Relaxed point defects in YZr3N4 (Pm-3m)

Each is one defect in a periodic cell, named by the atoms that it adds and removes. Nearby atoms may have rearranged, and its site needn't be the most stable one. Unless it was free, the lattice is the bulk crystal's, which may come from another functional.

One interstitial Ga atom (GaN32Y8Zr24), relaxed in r2SCAN with the lattice free:
65
Lattice="9.4117 0.0038 0.0038 0.0038 9.4117 -0.0038 0.0038 -0.0038 9.4117" pbc="T T T"
Y 9.407 0.062 0.012
Y 4.698 4.761 0.008
Y 9.412 4.759 0.021
Y 4.635 0.121 0.071
N 3.345 1.411 1.361
N 7.002 2.396 2.346
Zr 7.079 4.776 2.348
Zr 9.396 7.093 2.348
N 2.364 7.166 2.342
Zr 7.074 0.036 2.365
Ga 2.271 2.485 2.435
Zr 4.852 2.458 2.409
Zr 9.19 2.453 2.403
N 4.793 4.806 2.367
N 9.335 4.836 2.376
Zr 2.307 4.978 2.399
Zr 4.724 7.094 2.361
N 7.069 7.103 2.374
Zr 2.302 9.316 2.405
N 9.365 9.378 2.367
N 4.939 9.233 2.458
N 7.059 0.032 4.739
Y 4.698 0.058 4.711
Y 9.412 0.071 4.71
Zr 7.079 2.398 4.726
Y 4.689 4.756 4.706
N 7.05 4.778 4.728
Y 9.412 4.76 4.71
Zr 2.362 7.089 4.722
N 4.728 7.109 4.736
N 9.394 7.121 4.728
N 4.793 2.417 4.757
N 9.335 2.426 4.787
N 2.334 4.832 4.783
Zr 7.056 7.115 4.794
N 2.343 9.374 4.753
Zr 2.307 2.449 4.928
Zr 2.345 0.033 7.044
Zr 4.724 2.411 7.044
Zr 9.396 2.398 7.043
Zr 2.362 4.772 7.039
N 2.336 7.099 7.049
N 4.713 0.043 7.08
N 9.382 0.032 7.063
N 2.364 2.392 7.116
N 7.069 2.424 7.053
N 4.728 4.785 7.059
Zr 7.056 4.844 7.066
N 9.394 4.778 7.071
Zr 4.786 7.122 7.072
N 7.059 7.113 7.063
Zr 9.327 7.115 7.066
Zr 7.05 9.386 7.072
N 4.939 2.508 9.183
N 2.252 9.229 9.179
N 9.365 2.417 9.329
Zr 2.302 2.455 9.266
N 2.343 4.803 9.325
Zr 7.05 7.122 9.336
N 7.042 0.043 9.408
Zr 7.077 2.411 9.398
N 7.062 4.785 9.394
Zr 2.349 7.09 9.395
N 4.717 7.126 9.405
N 9.386 7.109 9.394
